Relaxed point defects in GeSi7Co4 (P-43m)

Each is one defect in a periodic cell, named by the atoms that it adds and removes. Nearby atoms may have rearranged, and its site needn't be the most stable one. Unless it was free, the lattice is the bulk crystal's, which may come from another functional.

P in place of one Co atom (Co15Ge4PSi28), relaxed in r2SCAN:
48
Lattice="5.347 -5.347 -5.347 5.347 5.347 -5.347 5.347 5.347 5.347" pbc="T T T"
Co 6.697 -1.375 -6.681
Co 9.36 1.35 -6.722
Si 8.024 0.025 -5.356
Si 8.026 2.648 -5.355
Si 10.685 2.677 -5.322
Co 4.013 -1.375 -3.997
Co 6.706 1.351 -3.988
Co 4.009 4.009 -3.991
Co 9.318 4.013 -3.997
Si 5.338 0.025 -2.67
Si 8.028 0.021 -2.666
Si 5.339 2.648 -2.668
Si 8.026 2.652 -2.668
Si 10.686 2.679 -2.699
Si 10.719 5.338 -2.67
Si 13.342 5.339 -2.668
Si 5.263 -2.589 -2.589
Si 5.265 5.265 -2.601
Si 8.105 5.263 -2.589
Co 6.698 -1.373 -1.373
Co 6.697 4.013 -1.375
Co 9.321 6.698 -1.373
Co 1.356 -1.338 -1.338
Co 3.971 1.35 -1.334
Co 9.356 1.356 -1.338
Si 2.746 -0.082 -0.082
Si 10.612 2.746 -0.082
Si 2.758 2.758 -0.084
Ge 5.373 -0.005 -0.005
Si 7.995 -0.005 -0.005
Si 5.372 2.677 -0.009
Si 7.995 2.679 -0.008
Ge 5.342 5.342 0.026
Si 8.024 5.338 0.025
Ge 10.689 5.373 -0.005
Si 8.028 8.028 0.021
Si 10.689 7.995 -0.005
P 1.368 1.368 1.368
Co 6.698 1.359 1.359
Co 3.974 3.974 1.351
Co 6.706 6.706 1.351
Si 5.342 5.342 2.648
Si 8.026 5.339 2.648
Si 5.368 2.681 2.681
Si 7.999 2.679 2.679
Si 8.026 8.026 2.652
Si 2.758 2.758 2.758
Ge 5.28 5.28 5.28

P in place of one Ge atom (Co16Ge3PSi28), relaxed in r2SCAN:
48
Lattice="5.347 -5.347 -5.347 5.347 5.347 -5.347 5.347 5.347 5.347" pbc="T T T"
Si 8.03 0.006 -8.03
Co 6.712 -1.351 -6.712
Co 9.329 1.365 -6.698
Si 5.347 -2.66 -5.347
Ge 5.347 0 -5.347
Si 8.02 0 -5.347
Si 5.347 2.66 -5.347
Si 8.011 2.683 -5.341
Si 10.694 2.673 -5.347
Co 3.982 -1.351 -3.982
Co 6.712 1.351 -3.982
Co 4.05 4.05 -4.05
Co 9.343 3.982 -3.982
Si 5.341 -2.683 -2.683
Si 2.664 0.006 -2.664
Si 5.347 0 -2.673
Si 8.03 -0.006 -2.664
Si 2.697 2.697 -2.697
Si 5.353 2.683 -2.683
Si 10.7 2.664 -2.664
Si 5.347 5.347 -2.66
Si 8.011 5.341 -2.683
Si 10.694 5.347 -2.673
Si 2.65 -2.65 -2.65
Si 8.044 2.65 -2.65
Co 6.698 -1.365 -1.365
Co 3.996 1.365 -1.365
Co 6.712 3.982 -1.351
Co 9.329 6.698 -1.365
Co 1.297 -1.297 -1.297
Co 9.397 1.297 -1.297
P 0 0 0
Si 2.687 0 0
Ge 5.347 0 0
Si 8.007 0 0
Si 2.664 2.664 -0.006
Si 5.347 2.673 0
Si 8.03 2.664 0.006
Ge 5.347 5.347 0
Si 8.02 5.347 0
Si 8.03 8.03 -0.006
Co 1.297 1.297 1.297
Co 6.698 1.365 1.365
Co 3.982 3.982 1.351
Co 6.712 6.712 1.351
Si 2.65 2.65 2.65
Si 5.341 2.683 2.683
Si 5.347 5.347 2.66

P in place of one Si atom (Co16Ge4PSi27), relaxed in r2SCAN:
48
Lattice="5.347 -5.347 -5.347 5.347 5.347 -5.347 5.347 5.347 5.347" pbc="T T T"
Si 8.02 0 -8.02
Co 9.332 1.346 -6.693
Si 10.703 2.664 -5.356
Si 5.356 -2.664 -5.338
Si 8.011 -0.009 -5.338
Si 8.02 2.673 -5.347
Co 6.693 1.362 -4.001
Co 4.001 4.001 -3.985
Co 9.348 3.985 -4.001
Si 2.673 -2.673 -2.673
Si 5.302 -2.673 -2.673
Si 2.673 0 -2.673
Si 5.356 -0.009 -2.683
Si 8.02 0.045 -2.673
Si 2.673 2.673 -2.673
Si 5.347 2.673 -2.673
Si 8.02 2.673 -2.673
Si 10.694 2.673 -2.673
Si 8.02 5.302 -2.673
Si 5.356 5.356 -2.664
Si 10.685 5.356 -2.683
Co 6.746 -1.399 -1.399
Co 4.001 1.346 -1.362
Co 12.04 4.001 -1.362
Co 9.294 6.746 -1.399
Co 1.362 -1.346 -1.346
Co 9.348 1.362 -1.346
Co 6.693 3.985 -1.346
Ge 0.022 0.022 0.022
Si 2.683 0.009 0.009
Ge 5.369 -0.022 -0.022
Si 8.03 -0.009 -0.009
Si 2.673 2.673 -0.045
Si 5.338 2.664 0.009
Si 8.02 2.673 0
Ge 5.325 5.325 0.022
Si 8.011 5.356 -0.009
Ge 10.672 5.369 -0.022
Si 8.02 8.02 0.045
Si 10.685 8.03 -0.009
Co 6.709 1.346 1.346
Co 9.332 4.001 1.346
Co 1.399 1.399 1.399
Co 3.948 3.948 1.399
Co 6.693 6.693 1.362
P 2.673 2.673 2.673
Si 5.392 2.673 2.673
Si 5.338 5.338 2.683
